Relaxed structures: Ca2SbAt

In Ca2SbAt, one At atom in 7 was replaced by S or Br. All runs used one cell of 28 atoms, in which the atoms and the lattice relaxed.

Ca2SbAt (R-3m), relaxed in r2SCAN (VASP):
{"group": "R-3m", "cell": {"a": 4.669, "c": 23.095}, "sites": [["At", "3b", 0, 0, 0.5], ["Ca", "6c", 0, 0, 0.2666], ["Sb", "3a", 0, 0, 0]]}

Ca2SbAt (R-3m), relaxed in PBEsol (VASP):
{"group": "R-3m", "cell": {"a": 4.604, "c": 22.662}, "sites": [["At", "3b", 0, 0, 0.5], ["Ca", "6c", 0, 0, 0.2658], ["Sb", "3a", 0, 0, 0]]}

S substituting for At in Ca2SbAt (R-3m), 1 in 7, relaxed in r2SCAN (VASP):
{"group": "R-3", "cell": {"a": 12.165, "c": 22.704}, "sites": [["At", "18f", 0.0492, 0.8119, 0.6664], ["Ca", "6c", 0, 0, 0.2359], ["Ca", "18f", 0.0351, 0.8256, 0.9106], ["Ca", "18f", 0.0522, 0.8099, 0.4325], ["S", "3a", 0, 0, 0], ["Sb", "3b", 0, 0, 0.5], ["Sb", "18f", 0.0353, 0.7981, 0.1691]]}

S substituting for At in Ca2SbAt (R-3m), 1 in 7, relaxed in PBEsol (VASP):
{"group": "R-3", "cell": {"a": 11.986, "c": 22.332}, "sites": [["At", "18f", 0.05, 0.813, 0.6667], ["Ca", "6c", 0, 0, 0.2361], ["Ca", "18f", 0.0331, 0.8252, 0.9114], ["Ca", "18f", 0.0532, 0.8107, 0.4316], ["S", "3a", 0, 0, 0], ["Sb", "3b", 0, 0, 0.5], ["Sb", "18f", 0.0332, 0.7959, 0.1692]]}

Br substituting for At in Ca2SbAt (R-3m), 1 in 7, relaxed in r2SCAN (VASP):
{"group": "R-3", "cell": {"a": 12.32, "c": 22.87}, "sites": [["At", "18f", 0.0491, 0.2398, 0.1665], ["Br", "3b", 0, 0, 0.5], ["Ca", "6c", 0, 0, 0.2659], ["Ca", "18f", 0.0453, 0.2322, 0.4019], ["Ca", "18f", 0.0483, 0.2391, 0.9332], ["Sb", "3a", 0, 0, 0], ["Sb", "18f", 0.0453, 0.2378, 0.6673]]}

Br substituting for At in Ca2SbAt (R-3m), 1 in 7, relaxed in PBEsol (VASP):
{"group": "R-3", "cell": {"a": 12.153, "c": 22.449}, "sites": [["At", "18f", 0.0491, 0.8098, 0.6666], ["Br", "3a", 0, 0, 0], ["Ca", "6c", 0, 0, 0.2348], ["Ca", "18f", 0.0447, 0.8136, 0.9028], ["Ca", "18f", 0.0486, 0.8095, 0.4324], ["Sb", "3b", 0, 0, 0.5], ["Sb", "18f", 0.0448, 0.8068, 0.1674]]}
